Relaxed structures from a DFT study of the etch step CHF3(g) → CHF2 (near the surface, with no covalent bond to it) + F (on 1 Ni) (CHF3 breaking its C-F bond) on bare NiO(100)

They can include metastable forms and reference structures, such as a clean host or a free molecule. Learned potentials proposed many of the starting structures, and made any amorphous part.

A slab (CF3HNi48O48), relaxed in r2SCAN+rVV10 with the first 32 atoms held:
101
Lattice="11.7369 0 0 0 11.7369 0 0 0 22.5" pbc="T T F"
O 1.479 1.464 6
O 4.413 1.464 6
O 7.348 1.464 6
O 10.282 1.464 6
Ni 0.016 2.931 6.016
Ni 2.951 2.931 6.016
Ni 5.885 2.931 6.016
Ni 8.819 2.931 6.016
O 1.479 4.398 6
O 4.413 4.398 6
O 7.348 4.398 6
O 10.282 4.398 6
Ni 0.016 5.865 6.016
Ni 2.951 5.865 6.016
Ni 5.885 5.865 6.016
Ni 8.819 5.865 6.016
O 1.479 7.332 6
O 4.413 7.332 6
O 7.348 7.332 6
O 10.282 7.332 6
Ni 0.016 8.799 6.016
Ni 2.951 8.799 6.016
Ni 5.885 8.799 6.016
Ni 8.819 8.799 6.016
O 1.479 10.266 6
O 4.413 10.266 6
O 7.348 10.266 6
O 10.282 10.266 6
Ni 0.016 11.733 6.016
Ni 2.951 11.733 6.016
Ni 5.885 11.733 6.016
Ni 8.819 11.733 6.016
O 2.933 0 8.065
Ni 1.465 1.462 8.062
Ni 4.4 1.463 8.06
Ni 7.333 1.463 8.059
Ni 10.268 1.462 8.059
O 0 2.931 8.056
O 2.931 2.931 8.056
O 5.866 2.932 8.058
O 8.801 2.931 8.059
Ni 1.465 4.398 8.058
Ni 4.401 4.399 8.057
Ni 7.334 4.398 8.059
Ni 10.267 4.398 8.057
O 2.932 5.863 8.058
O 5.867 5.864 8.059
O 8.801 5.865 8.058
O 11.735 5.864 8.058
Ni 1.465 7.332 8.058
Ni 4.4 7.332 8.058
Ni 7.334 7.332 8.059
Ni 10.268 7.332 8.058
O 2.935 8.796 8.056
O 5.867 8.798 8.058
O 8.8 8.799 8.058
O 11.733 8.796 8.056
Ni 1.466 10.266 8.056
Ni 4.399 10.266 8.059
Ni 7.334 10.266 8.059
Ni 10.268 10.266 8.059
O 5.866 11.733 8.059
O 8.8 11.735 8.059
O 11.733 11.736 8.064
O 1.452 1.477 10.129
O 4.387 1.468 10.12
O 7.32 1.463 10.118
O 10.253 1.468 10.12
Ni 2.922 2.938 10.09
Ni 5.851 2.93 10.101
Ni 8.781 2.93 10.101
Ni 11.707 2.937 10.09
O 1.452 4.397 10.124
O 4.386 4.399 10.118
O 7.32 4.398 10.119
O 10.254 4.399 10.118
Ni 2.915 5.868 10.1
Ni 5.85 5.865 10.101
Ni 8.781 5.866 10.101
Ni 11.717 5.868 10.101
O 1.452 7.33 10.118
O 4.387 7.331 10.118
O 7.32 7.332 10.118
O 10.253 7.33 10.118
Ni 2.914 8.798 10.098
Ni 5.849 8.8 10.101
Ni 8.783 8.8 10.101
Ni 11.717 8.799 10.099
O 1.451 10.255 10.098
O 4.39 10.263 10.116
O 7.32 10.267 10.118
O 10.25 10.263 10.116
Ni 2.918 11.726 10.119
Ni 5.848 11.733 10.102
Ni 8.784 11.733 10.102
Ni 11.718 11.726 10.117
H 1.461 1.651 12.542
F 0.368 11.705 12.56
F 2.552 11.703 12.552
C 1.462 0.649 12.967
F 1.467 0.654 14.296

A slab (CF3HNi48O48), relaxed in r2SCAN+rVV10 with the first 32 atoms held:
101
Lattice="11.7369 0 0 0 11.7369 0 0 0 22.5" pbc="T T F"
O 1.479 1.464 6
O 4.413 1.464 6
O 7.348 1.464 6
O 10.282 1.464 6
Ni 0.016 2.931 6.016
Ni 2.951 2.931 6.016
Ni 5.885 2.931 6.016
Ni 8.819 2.931 6.016
O 1.479 4.398 6
O 4.413 4.398 6
O 7.348 4.398 6
O 10.282 4.398 6
Ni 0.016 5.865 6.016
Ni 2.951 5.865 6.016
Ni 5.885 5.865 6.016
Ni 8.819 5.865 6.016
O 1.479 7.332 6
O 4.413 7.332 6
O 7.348 7.332 6
O 10.282 7.332 6
Ni 0.016 8.799 6.016
Ni 2.951 8.799 6.016
Ni 5.885 8.799 6.016
Ni 8.819 8.799 6.016
O 1.479 10.266 6
O 4.413 10.266 6
O 7.348 10.266 6
O 10.282 10.266 6
Ni 0.016 11.733 6.016
Ni 2.951 11.733 6.016
Ni 5.885 11.733 6.016
Ni 8.819 11.733 6.016
O 2.933 0 8.057
Ni 1.464 1.462 8.064
Ni 4.401 1.464 8.058
Ni 7.334 1.464 8.058
Ni 10.269 1.462 8.058
O 0.002 2.93 8.058
O 2.932 2.929 8.058
O 5.866 2.931 8.059
O 8.801 2.932 8.058
Ni 1.466 4.398 8.059
Ni 4.4 4.398 8.057
Ni 7.334 4.398 8.059
Ni 10.268 4.398 8.057
O -0.001 5.864 8.058
O 2.933 5.864 8.058
O 5.867 5.864 8.059
O 8.802 5.865 8.058
Ni 1.466 7.332 8.058
Ni 4.401 7.332 8.058
Ni 7.334 7.332 8.058
Ni 10.269 7.332 8.058
O -0.001 8.798 8.058
O 2.934 8.798 8.057
O 5.867 8.799 8.058
O 8.799 8.797 8.056
Ni 1.465 10.266 8.06
Ni 4.4 10.265 8.057
Ni 7.335 10.266 8.058
Ni 10.268 10.266 8.057
O 0 11.735 8.067
O 5.866 11.733 8.058
O 8.8 11.734 8.058
O 1.46 1.47 10.137
O 4.386 1.463 10.121
O 7.32 1.462 10.117
O 10.25 1.472 10.112
Ni 2.922 2.938 10.095
Ni 5.853 2.93 10.101
Ni 8.783 2.931 10.101
Ni 11.709 2.939 10.095
O 1.452 4.397 10.121
O 4.387 4.398 10.117
O 7.321 4.398 10.118
O 10.256 4.4 10.115
Ni 2.916 5.868 10.101
Ni 5.851 5.865 10.102
Ni 8.783 5.866 10.101
Ni 11.718 5.868 10.101
O 1.453 7.333 10.118
O 4.389 7.331 10.117
O 7.32 7.332 10.117
O 10.255 7.33 10.116
Ni 2.916 8.797 10.1
Ni 5.851 8.799 10.101
Ni 8.783 8.798 10.1
Ni 11.717 8.799 10.101
O 1.46 10.262 10.114
O 4.388 10.265 10.116
O 7.319 10.266 10.117
O 10.246 10.257 10.107
Ni 2.924 11.725 10.093
Ni 5.853 11.733 10.101
Ni 8.785 11.733 10.101
Ni 11.708 11.723 10.127
H 1.365 1.31 12.366
F 11.646 11.671 12.451
C 0.738 0.802 13.102
F 11.704 1.657 13.775
F 1.453 0.09 13.971
